Relaxed structures: P6/mmm VB2(10-11) on Cmcm HfGe2(010)

5 cells of VB2(10-11) on 4 of HfGe2(010), with [10-1-2] along [100]; the film is strained by +0.0% and −4.7% in the plane and +1.1% along its normal. The learned potential PET-MAD placed the film on the substrate, for up to three pairs of terminations. DFT then relaxed up to 6 Å on each side of the interface, with the rest of the substrate held and the rest of the film rigid, and the same atoms of each slab alone.

The interface (60 B, 32 Ge, 16 Hf and 30 V atoms), relaxed in r2SCAN+rVV10:
138
Lattice="0 7.5595 0 -7.4656 -3.7797 0 0 0 38.4" pbc="T T F"
Ge -6.533 -1.884 6.681
Ge -4.663 0.011 6.7
Ge -0.93 0.011 6.7
Ge -6.533 1.896 6.681
Ge -2.8 1.896 6.681
Ge -4.663 3.79 6.7
Ge -0.93 3.79 6.7
Ge -2.8 5.676 6.681
Hf -4.666 -1.89 8.989
Hf -4.666 1.889 8.989
Hf -0.933 1.889 8.989
Hf -0.933 5.669 8.989
Ge -6.532 -0.002 9.35
Ge -2.8 -0.002 9.35
Ge -6.532 3.778 9.35
Ge -2.8 3.778 9.35
Ge -4.666 0 11.243
Ge -0.933 0 11.243
Ge -4.666 3.78 11.243
Ge -0.933 3.78 11.243
Hf -6.532 -1.89 11.94
Hf -6.532 1.89 11.94
Hf -2.8 1.89 11.94
Hf -2.8 5.67 11.94
Ge -4.666 -1.89 14.097
Ge -6.532 0 14.089
Ge -2.8 0 14.089
Ge -4.666 1.89 14.097
Ge -0.933 1.89 14.097
Ge -6.532 3.78 14.089
Ge -2.8 3.78 14.089
Ge -0.933 5.67 14.097
Hf -4.65 0.027 16.221
Hf -0.937 -0.014 16.232
Hf -4.661 3.766 16.23
Hf -0.951 3.809 16.22
Ge -6.532 1.898 16.817
Ge -6.532 -1.885 17.093
Ge -2.704 1.89 17.062
Ge -2.897 5.669 17.062
Ge -4.656 1.853 18.641
Ge -0.946 5.635 18.636
Hf -6.537 0.071 19.135
Hf -2.669 0.011 19.311
Hf -6.532 3.721 19.253
Hf -2.931 3.789 19.311
Ge -4.745 -1.815 19.469
Ge -0.856 1.96 19.467
B -5.006 4.264 21.149
B -0.593 0.485 21.151
B -6.532 0.488 21.391
B -3.555 0.486 21.405
B -2.043 4.264 21.406
V -5.015 2.064 21.586
V -0.579 5.845 21.588
V -6.53 -1.703 21.675
B -6.531 3.684 21.748
V -3.52 -1.712 21.753
B -2.048 -0.103 21.824
V -2.076 2.069 21.755
B -3.551 3.678 21.827
B -5.042 -0.102 21.855
B -0.556 3.677 21.856
B -6.533 2.624 23.167
B -3.564 2.624 23.236
B -2.038 6.405 23.235
B -5.039 -1.155 23.25
B -0.562 2.625 23.252
V -6.533 0.465 23.585
V -3.534 0.465 23.612
V -0.552 0.463 23.551
V -5.046 4.242 23.55
V -2.066 4.245 23.614
B -6.534 -1.707 23.897
B -3.544 -1.69 23.921
B -5.051 2.084 23.877
B -2.058 2.088 23.922
B -0.549 5.865 23.877
B -6.536 -2.788 25.21
B -5.044 1.006 25.215
B -2.054 0.999 25.224
B -3.553 4.779 25.224
B -0.563 4.786 25.215
V -6.538 2.621 25.545
V -5.049 -1.158 25.557
V -3.553 2.625 25.556
V -0.56 2.624 25.557
V -2.054 6.405 25.557
B -6.537 0.457 25.875
B -3.55 0.457 25.875
B -0.564 0.457 25.875
B -5.044 4.237 25.875
B -2.057 4.237 25.875
B -6.537 -0.614 27.2
B -3.55 -0.614 27.2
B -5.043 3.166 27.2
B -2.057 3.166 27.2
B -0.564 6.946 27.2
V -6.537 -2.771 27.529
V -5.044 1.009 27.529
V -2.058 1.009 27.529
V -3.551 4.789 27.529
V -0.564 4.789 27.529
B -5.044 -1.145 27.85
B -6.537 2.634 27.85
B -3.551 2.634 27.85
B -0.565 2.634 27.85
B -2.058 6.414 27.85
B -5.043 -2.214 29.177
B -6.536 1.566 29.177
B -3.55 1.566 29.177
B -0.564 1.566 29.177
B -2.057 5.346 29.177
V -6.536 -0.595 29.46
V -3.55 -0.595 29.46
V -5.043 3.185 29.46
V -2.056 3.185 29.46
V -0.563 6.965 29.46
B -6.536 -2.761 29.842
B -5.043 1.019 29.842
B -2.057 1.019 29.842
B -3.55 4.799 29.842
B -0.564 4.799 29.842
V -5.043 -2.143 31.346
V -6.536 1.637 31.346
V -3.55 1.637 31.346
V -0.564 1.637 31.346
V -2.057 5.417 31.346
B -5.044 0.024 31.37
B -2.058 0.024 31.37
B -6.537 3.804 31.37
B -3.551 3.804 31.37
B -0.565 3.804 31.37
B -6.536 -0.585 31.797
B -3.55 -0.585 31.797
B -5.043 3.195 31.797
B -2.056 3.195 31.797
B -0.563 6.975 31.797

The strained slab of P6/mmm VB2(10-11) alone (60 B and 30 V atoms), relaxed in r2SCAN+rVV10:
90
Lattice="0 7.5595 0 -7.4656 -3.7797 0 0 0 24" pbc="T T F"
B -6.528 0.483 6.753
B -3.542 0.483 6.753
B -0.556 0.483 6.753
B -5.035 4.263 6.753
B -2.049 4.263 6.753
B -5.036 -0.125 7.112
B -2.05 -0.125 7.112
B -6.529 3.655 7.111
B -3.543 3.655 7.112
B -0.556 3.655 7.112
V -6.529 -1.724 7.185
V -3.543 -1.724 7.185
V -5.036 2.056 7.185
V -2.05 2.055 7.185
V -0.556 5.835 7.185
B -5.036 -1.12 8.677
B -6.529 2.66 8.677
B -3.543 2.66 8.677
B -0.556 2.66 8.677
B -2.049 6.44 8.677
V -6.525 0.489 9.06
V -3.539 0.489 9.06
V -0.553 0.489 9.06
V -5.032 4.268 9.06
V -2.046 4.268 9.06
B -6.529 -1.675 9.358
B -3.543 -1.675 9.358
B -5.036 2.105 9.358
B -2.05 2.105 9.358
B -0.557 5.885 9.358
B -6.531 -2.756 10.679
B -5.038 1.023 10.679
B -2.052 1.023 10.679
B -3.545 4.803 10.679
B -0.559 4.803 10.679
V -5.041 -1.137 11.019
V -6.534 2.643 11.019
V -3.547 2.643 11.019
V -0.561 2.643 11.019
V -2.054 6.423 11.019
B -6.532 0.479 11.332
B -3.546 0.479 11.332
B -0.56 0.479 11.332
B -5.039 4.258 11.332
B -2.053 4.258 11.332
B -6.532 -0.592 12.656
B -3.546 -0.592 12.656
B -5.039 3.188 12.656
B -2.053 3.188 12.656
B -0.56 6.967 12.656
V -6.533 -2.75 12.985
V -5.04 1.03 12.985
V -2.053 1.03 12.985
V -3.546 4.81 12.985
V -0.56 4.81 12.985
B -5.04 -1.124 13.307
B -6.533 2.656 13.307
B -3.546 2.656 13.307
B -0.56 2.656 13.307
B -2.053 6.435 13.307
B -5.039 -2.193 14.633
B -6.532 1.587 14.633
B -3.546 1.587 14.633
B -0.56 1.587 14.633
B -2.053 5.367 14.633
V -6.532 -0.574 14.917
V -3.545 -0.574 14.917
V -5.038 3.206 14.917
V -2.052 3.206 14.917
V -0.559 6.986 14.917
B -6.532 -2.739 15.299
B -5.039 1.04 15.299
B -2.053 1.04 15.299
B -3.546 4.82 15.299
B -0.559 4.82 15.299
V -5.039 -2.122 16.802
B -5.04 0.045 16.827
B -2.053 0.045 16.827
V -6.532 1.658 16.802
V -3.546 1.658 16.802
V -0.56 1.658 16.802
B -6.533 3.825 16.827
B -3.547 3.825 16.827
B -0.56 3.825 16.827
V -2.053 5.438 16.802
B -6.532 -0.563 17.253
B -3.545 -0.564 17.253
B -5.038 3.216 17.253
B -2.052 3.216 17.253
B -0.559 6.996 17.253

The interface (60 B, 32 Ge, 16 Hf and 30 V atoms), relaxed in r2SCAN+rVV10:
138
Lattice="0 7.5595 0 -7.4656 -3.7797 0 0 0 38.4" pbc="T T F"
Ge -6.532 -1.893 6.745
Ge -6.532 1.887 6.745
Ge -2.8 1.887 6.745
Ge -2.8 5.667 6.745
Hf -4.669 -0.002 6.905
Hf -0.936 -0.002 6.905
Hf -4.669 3.778 6.905
Hf -0.936 3.778 6.905
Ge -4.667 -1.893 8.875
Ge -4.667 1.887 8.875
Ge -0.935 1.887 8.875
Ge -0.935 5.667 8.875
Hf -6.532 -0.004 9.599
Hf -2.799 -0.004 9.599
Hf -6.532 3.775 9.599
Hf -2.799 3.775 9.599
Ge -6.532 -1.89 11.728
Ge -4.666 0 11.737
Ge -0.933 0 11.737
Ge -6.532 1.89 11.728
Ge -2.8 1.89 11.728
Ge -4.666 3.78 11.737
Ge -0.933 3.78 11.737
Ge -2.8 5.67 11.728
Hf -4.666 -1.89 13.886
Hf -4.666 1.89 13.886
Hf -0.933 1.89 13.886
Hf -0.933 5.67 13.886
Ge -6.532 0 14.582
Ge -2.8 0 14.582
Ge -6.532 3.78 14.582
Ge -2.8 3.78 14.582
Ge -0.923 -0.056 16.359
Ge -4.672 0.016 16.358
Ge -4.676 3.728 16.358
Ge -0.925 3.798 16.358
Hf -6.535 -1.9 17.03
Hf -2.727 1.859 17.047
Hf -2.871 5.637 17.041
Hf -6.526 1.87 17.187
Ge -4.748 -1.921 19.131
Ge -2.721 -0.035 19.148
Ge -0.858 1.851 19.133
Ge -2.878 3.747 19.149
Ge -6.535 -0.005 19.182
Ge -4.516 1.716 19.253
Ge -6.53 3.783 19.286
Ge -1.087 5.5 19.262
B -5.063 -0.906 21.133
B -2.075 -0.89 21.127
B -3.547 2.889 21.123
B -0.557 2.874 21.133
B -6.543 2.87 21.229
V -3.58 0.718 21.585
V -0.564 0.734 21.605
V -5.057 4.513 21.601
V -2.038 4.498 21.585
V -6.543 0.688 21.657
B -6.542 -1.441 21.809
B -3.553 -1.437 21.786
B -5.055 2.347 21.785
B -2.068 2.343 21.784
B -0.566 6.13 21.79
B -2.074 1.27 23.148
B -3.549 5.052 23.15
B -6.545 -2.512 23.162
B -5.052 1.274 23.16
B -0.57 5.054 23.161
V -5.047 -0.885 23.533
V -2.068 -0.88 23.508
V -6.543 2.903 23.525
V -3.555 2.899 23.508
V -0.579 2.895 23.536
B -6.544 0.733 23.848
B -3.561 0.734 23.835
B -0.577 0.737 23.838
B -5.045 4.518 23.838
B -2.062 4.516 23.837
B -3.558 -0.351 25.152
B -6.545 -0.349 25.157
B -5.051 3.43 25.153
B -2.068 3.43 25.153
B -0.574 7.209 25.153
V -6.545 -2.507 25.492
V -5.05 1.273 25.5
V -2.068 1.271 25.492
V -3.558 5.05 25.493
V -0.576 5.053 25.5
B -5.052 -0.894 25.808
B -2.066 -0.894 25.808
B -6.545 2.886 25.808
B -3.559 2.886 25.808
B -0.573 2.886 25.808
B -5.052 -1.965 27.132
B -6.545 1.815 27.132
B -3.559 1.815 27.132
B -0.573 1.815 27.132
B -2.066 5.595 27.132
V -6.546 -0.342 27.461
V -3.559 -0.342 27.461
V -5.053 3.437 27.461
V -2.066 3.437 27.461
V -0.573 7.217 27.461
B -6.546 -2.497 27.783
B -5.053 1.283 27.783
B -2.066 1.283 27.783
B -3.559 5.063 27.783
B -0.573 5.063 27.783
B -5.052 0.215 29.109
B -2.066 0.215 29.109
B -6.545 3.994 29.109
B -3.559 3.994 29.109
B -0.573 3.994 29.109
V -5.051 -1.946 29.393
V -6.545 1.834 29.393
V -3.558 1.834 29.393
V -0.572 1.834 29.393
V -2.065 5.613 29.393
B -6.545 -0.332 29.775
B -3.559 -0.332 29.775
B -5.052 3.448 29.775
B -2.066 3.448 29.775
B -0.572 7.227 29.775
B -6.546 -1.327 31.303
B -3.56 -1.327 31.303
V -5.052 0.286 31.278
V -2.066 0.286 31.278
B -5.053 2.452 31.303
B -2.066 2.452 31.303
V -6.545 4.065 31.278
V -3.559 4.065 31.278
V -0.573 4.065 31.278
B -0.573 6.232 31.303
B -5.051 -1.936 31.729
B -6.545 1.844 31.729
B -3.558 1.844 31.729
B -0.572 1.844 31.729
B -2.065 5.623 31.729
